Relaxed structures: I4/mmm Na2HgO2(001) on P4mm BaTiO3(110)

6 cells of Na2HgO2(001) on 3 of BaTiO3(110), with [010] along [1-11]; the film is strained by +3.5% and −2.1% in the plane and +0.1% along its normal. The learned potential PET-MAD placed the film on the substrate, for up to three pairs of terminations. DFT then relaxed up to 6 Å on each side of the interface, with the rest of the substrate held and the rest of the film rigid, and the same atoms of each slab alone.

The interface (21 Ba, 18 Hg, 36 Na, 99 O and 21 Ti atoms), relaxed in r2SCAN+rVV10:
195
Lattice="4.0379 5.6231 0 -8.0758 5.6231 0 0 0 53.76" pbc="T T F"
O -6.103 7.019 7.361
O -2.065 7.019 7.361
O 1.973 7.019 7.361
Ba -4.04 5.618 8.383
Ba -0.002 5.618 8.383
Ba -4.04 11.241 8.383
O -4.111 2.929 8.544
O -0.074 2.929 8.544
O -4.111 8.552 8.544
Ti -1.979 2.592 8.625
Ti -6.017 8.215 8.625
Ti -1.979 8.215 8.625
O -6.12 4.353 9.868
O -2.082 4.353 9.868
O 1.956 4.353 9.868
O -2.053 1.456 10.032
O -6.091 7.079 10.032
O -2.053 7.079 10.032
Ti -5.972 5.542 11.338
Ti -1.935 5.542 11.338
Ti 2.103 5.542 11.338
O -4.129 5.612 11.336
O -0.091 5.612 11.336
O 3.947 5.612 11.336
Ba 0.016 2.79 11.382
Ba -4.022 8.413 11.382
Ba 0.016 8.413 11.382
O -2.063 4.217 12.764
O 1.974 4.217 12.764
O -6.101 7.029 12.764
O -2.063 7.029 12.764
O 1.974 7.029 12.764
O -2.063 9.841 12.764
Ti -1.951 2.812 14.17
O -0.085 2.812 14.17
Ba -8.063 5.623 14.17
Ba -4.025 5.623 14.17
Ba 0.013 5.623 14.17
Ti -5.989 8.435 14.17
O -4.123 8.435 14.17
Ti -1.951 8.435 14.17
O -0.085 8.435 14.17
O -2.063 4.217 15.575
O 1.974 4.217 15.575
O -6.101 7.029 15.575
O -2.063 7.029 15.575
O 1.974 7.029 15.575
O -2.063 9.841 15.575
Ba -4.025 2.812 16.981
Ba 0.013 2.812 16.981
Ti -5.989 5.623 16.981
O -4.123 5.623 16.981
Ti -1.951 5.623 16.981
O -0.085 5.623 16.981
Ti 2.087 5.623 16.981
O 3.953 5.623 16.981
Ba -4.025 8.435 16.981
O -2.063 4.217 18.387
O 1.974 4.217 18.387
O -6.101 7.029 18.387
O -2.063 7.029 18.387
O 1.974 7.029 18.387
O -2.063 9.841 18.387
Ti -1.951 2.812 19.793
O -0.085 2.812 19.793
Ba -8.063 5.623 19.793
Ba -4.025 5.623 19.793
Ba 0.013 5.623 19.793
Ti -5.989 8.435 19.793
O -4.123 8.435 19.793
Ti -1.951 8.435 19.793
O -0.085 8.435 19.793
O -2.065 1.45 21.159
O 1.979 4.232 21.245
O -6.094 4.254 21.241
O -2.065 4.25 21.223
O -6.11 7.065 21.174
O -2.073 7.086 21.164
Ba -4.018 2.829 22.554
Ba -0.003 2.827 22.598
Ti -5.975 5.599 22.614
Ti -1.918 5.569 22.621
O -4.132 5.675 22.632
O -0.091 5.66 22.594
O 3.942 5.651 22.638
Ba -4.018 8.468 22.562
Ti 2.099 5.573 22.652
O -2.068 1.527 23.861
O -2.042 7.146 23.908
O -6.073 7.178 23.9
O -6.091 4.436 24.132
O -2.066 4.388 24.081
O 1.906 4.418 24.145
Ti -2.054 2.57 25.32
Ti -5.98 8.321 25.293
Ti -1.947 8.331 25.262
O -4.057 2.981 25.411
O -4.101 8.64 25.38
O -0.145 2.906 25.509
Ba -4.022 5.704 25.529
Ba 0.048 0.066 25.787
Ba -0.133 5.555 25.756
O 1.921 6.901 26.515
O -6.025 7.096 26.546
O -2.096 7.195 26.569
Na -0.215 2.669 28.251
O -0.563 5.112 28.464
Na -0.938 7.521 28.478
Na -3.664 9.052 28.467
Na 1.797 5.735 28.559
O 0.069 0.294 28.675
O -5.343 4.179 28.742
Na -2.971 4.608 28.662
Na -5.68 6.566 28.652
O 2.049 3.322 28.927
O -2.585 2.381 29.049
O -3.347 6.849 29.052
Hg -0.567 5.077 30.491
Hg 0.064 0.344 30.678
Hg -5.34 4.157 30.741
Hg 2.074 3.28 30.898
Hg -2.596 2.333 31.004
Hg -3.318 6.908 31.007
O -0.593 5.077 32.484
O 0.071 0.401 32.666
O -5.303 4.143 32.728
O 2.099 3.208 32.874
O -2.608 2.266 32.966
O -3.271 6.959 32.965
Na -0.248 2.74 33.15
Na -2.95 4.612 33.189
Na 1.762 5.553 33.161
Na -5.654 6.487 33.184
Na -0.926 7.421 33.167
Na -3.62 9.307 33.187
Na 0.079 0.397 35.131
Na -2.613 2.272 35.131
Na 2.098 3.209 35.131
Na -5.305 4.146 35.131
Na -0.594 5.083 35.131
Na -3.286 6.957 35.131
O -0.257 2.74 35.502
O -2.949 4.614 35.502
O 1.762 5.552 35.502
O -5.641 6.489 35.502
O -0.93 7.426 35.502
O -3.622 9.3 35.502
Hg -0.257 2.74 37.498
Hg -2.949 4.614 37.498
Hg 1.762 5.552 37.498
Hg -5.641 6.489 37.498
Hg -0.93 7.426 37.498
Hg -3.622 9.3 37.498
O -0.257 2.74 39.494
O -2.949 4.614 39.494
O 1.762 5.552 39.494
O -5.641 6.489 39.494
O -0.93 7.426 39.494
O -3.622 9.3 39.494
Na 0.079 0.397 39.864
Na -2.613 2.272 39.864
Na 2.098 3.209 39.864
Na -5.305 4.146 39.864
Na -0.594 5.083 39.864
Na -3.286 6.957 39.864
Na -0.257 2.74 41.791
Na -2.949 4.614 41.791
Na 1.762 5.552 41.791
Na -5.641 6.489 41.791
Na -0.93 7.426 41.791
Na -3.622 9.3 41.791
O 0.077 0.397 42.146
O -2.614 2.271 42.146
O 2.097 3.208 42.146
O -5.306 4.145 42.146
O -0.596 5.083 42.146
O -3.287 6.957 42.146
Hg 0.08 0.395 44.129
Hg -2.612 2.269 44.129
Hg 2.098 3.206 44.129
Hg -5.304 4.144 44.129
Hg -0.593 5.081 44.129
Hg -3.285 6.955 44.129
O 0.088 0.398 46.121
O -2.604 2.273 46.121
O 2.107 3.21 46.121
O -5.296 4.147 46.121
O -0.585 5.084 46.121
O -3.277 6.958 46.121
Na -0.252 2.741 46.431
Na -2.944 4.616 46.431
Na 1.767 5.553 46.431
Na -5.636 6.49 46.431
Na -0.925 7.427 46.431
Na -3.617 9.302 46.431

The strained slab of I4/mmm Na2HgO2(001) alone (18 Hg, 36 Na and 36 O atoms), relaxed in r2SCAN+rVV10:
90
Lattice="4.0379 5.6231 0 -8.0758 5.6231 0 0 0 32" pbc="T T F"
Na -0.236 2.74 7.057
Na -2.928 4.615 7.056
Na 1.783 5.552 7.057
Na -5.619 6.492 7.056
Na -0.908 7.427 7.056
Na -3.601 9.302 7.057
O 0.102 0.398 7.376
O -2.59 2.273 7.376
O 2.121 3.209 7.376
O -5.281 4.148 7.376
O -0.57 5.084 7.376
O -3.262 6.959 7.376
Hg 0.093 0.398 9.358
Hg -2.598 2.273 9.358
Hg 2.113 3.21 9.358
Hg -5.29 4.148 9.358
Hg -0.579 5.084 9.358
Hg -3.271 6.959 9.358
O 0.085 0.399 11.335
O -2.607 2.273 11.335
O 2.104 3.21 11.335
O -5.299 4.147 11.335
O -0.588 5.084 11.335
O -3.28 6.959 11.335
Na -0.251 2.742 11.708
Na -2.944 4.615 11.708
Na 1.769 5.553 11.708
Na -5.636 6.49 11.708
Na -0.924 7.427 11.708
Na -3.615 9.302 11.708
Na 0.083 0.397 13.635
Na -2.609 2.272 13.635
Na 2.102 3.209 13.635
Na -5.301 4.146 13.635
Na -0.59 5.083 13.635
Na -3.282 6.958 13.635
O -0.254 2.74 14.005
O -2.946 4.615 14.005
O 1.765 5.552 14.005
O -5.637 6.489 14.005
O -0.926 7.426 14.005
O -3.619 9.301 14.005
Hg -0.254 2.74 16.002
Hg -2.946 4.615 16.002
Hg 1.765 5.552 16.002
Hg -5.637 6.489 16.002
Hg -0.926 7.426 16.002
Hg -3.619 9.301 16.002
O -0.254 2.74 17.998
O -2.946 4.615 17.998
O 1.765 5.552 17.998
O -5.637 6.489 17.998
O -0.926 7.426 17.998
O -3.619 9.301 17.998
Na 0.083 0.397 18.368
Na -2.609 2.272 18.368
Na 2.102 3.209 18.368
Na -5.301 4.146 18.368
Na -0.59 5.083 18.368
Na -3.282 6.958 18.368
Na -0.254 2.74 20.295
Na -2.946 4.615 20.295
Na 1.765 5.552 20.295
Na -5.637 6.489 20.295
Na -0.926 7.426 20.295
Na -3.619 9.301 20.295
O 0.081 0.397 20.65
O -2.611 2.271 20.65
O 2.1 3.208 20.65
O -5.303 4.146 20.65
O -0.592 5.083 20.65
O -3.284 6.957 20.65
Hg 0.083 0.395 22.633
Hg -2.609 2.27 22.633
Hg 2.102 3.207 22.633
Hg -5.301 4.144 22.633
Hg -0.59 5.081 22.633
Hg -3.282 6.956 22.633
O 0.092 0.398 24.625
O -2.6 2.273 24.625
O 2.111 3.21 24.625
O -5.292 4.147 24.625
O -0.581 5.084 24.625
O -3.273 6.959 24.625
Na -0.248 2.741 24.935
Na -2.94 4.616 24.935
Na 1.771 5.553 24.935
Na -5.632 6.49 24.935
Na -0.921 7.427 24.935
Na -3.613 9.302 24.935
